Relaxed crystal structures

Ag8Mn7PoF48 (P1), relaxed in r2SCAN+U:
{"group": "P1", "cell": {"a": 8.733, "b": 10.036, "c": 11.358, "alpha": 62.59, "beta": 105.27, "gamma": 89}, "sites": [["Po", "1a", 0.2159, 0.1094, 0.2529], ["Mn", "1a", 0.7398, 0.8568, 0.2534], ["Mn", "1a", 0.2281, 0.6093, 0.2452], ["Mn", "1a", 0.7363, 0.3536, 0.2562], ["Mn", "1a", 0.2696, 0.1447, 0.7552], ["Mn", "1a", 0.7689, 0.391, 0.7479], ["Mn", "1a", 0.2648, 0.6399, 0.7548], ["Mn", "1a", 0.7453, 0.8865, 0.7458], ["Ag", "1a", 0.9811, 0.9911, 0.9764], ["Ag", "1a", 0.5061, 0.2525, 1], ["Ag", "1a", 0.9852, 0.5137, 0.9885], ["Ag", "1a", 0.5039, 0.7462, 0.0081], ["Ag", "1a", 0.9864, 0.9924, 0.5244], ["Ag", "1a", 0.4982, 0.2593, 0.502], ["Ag", "1a", 0.0053, 0.4994, 0.5018], ["Ag", "1a", 0.5142, 0.7296, 0.5105], ["F", "1a", 0.4271, 0.1321, 0.3654], ["F", "1a", 0.0143, 0.0899, 0.1003], ["F", "1a", 0.1222, 0.1261, 0.4114], ["F", "1a", 0.3482, 0.0881, 0.1389], ["F", "1a", 0.2925, 0.8721, 0.3851], ["F", "1a", 0.1889, 0.3485, 0.1152], ["F", "1a", 0.9167, 0.8822, 0.357], ["F", "1a", 0.5503, 0.8349, 0.1467], ["F", "1a", 0.6257, 0.8745, 0.363], ["F", "1a", 0.8397, 0.8388, 0.1436], ["F", "1a", 0.7812, 0.6517, 0.3688], ["F", "1a", 0.6913, 0.063, 0.139], ["F", "1a", 0.4078, 0.623, 0.3534], ["F", "1a", 0.0357, 0.596, 0.136], ["F", "1a", 0.119, 0.631, 0.3571], ["F", "1a", 0.3299, 0.5947, 0.135], ["F", "1a", 0.266, 0.4034, 0.3575], ["F", "1a", 0.183, 0.8156, 0.1339], ["F", "1a", 0.908, 0.3704, 0.3694], ["F", "1a", 0.5505, 0.3398, 0.1404], ["F", "1a", 0.6127, 0.385, 0.3547], ["F", "1a", 0.8513, 0.3296, 0.1569], ["F", "1a", 0.7674, 0.15, 0.3707], ["F", "1a", 0.6992, 0.5597, 0.1405], ["F", "1a", 0.4602, 0.1646, 0.8605], ["F", "1a", 0.09, 0.1246, 0.6521], ["F", "1a", 0.1675, 0.1586, 0.8652], ["F", "1a", 0.3828, 0.1255, 0.6444], ["F", "1a", 0.3169, 0.9383, 0.8676], ["F", "1a", 0.2296, 0.3499, 0.6402], ["F", "1a", 0.9551, 0.4006, 0.8633], ["F", "1a", 0.5871, 0.394, 0.6282], ["F", "1a", 0.6655, 0.4065, 0.857], ["F", "1a", 0.884, 0.3679, 0.6411], ["F", "1a", 0.7919, 0.1856, 0.8437], ["F", "1a", 0.7419, 0.5974, 0.6417], ["F", "1a", 0.4505, 0.6581, 0.8697], ["F", "1a", 0.0904, 0.6208, 0.6449], ["F", "1a", 0.1538, 0.6606, 0.8571], ["F", "1a", 0.3876, 0.6152, 0.6542], ["F", "1a", 0.31, 0.4332, 0.8691], ["F", "1a", 0.2219, 0.844, 0.6421], ["F", "1a", 0.9472, 0.8921, 0.8478], ["F", "1a", 0.5606, 0.8749, 0.6444], ["F", "1a", 0.6606, 0.9119, 0.8608], ["F", "1a", 0.8466, 0.8528, 0.6356], ["F", "1a", 0.78, 0.6794, 0.8613], ["F", "1a", 0.721, 0.0899, 0.6329]]}
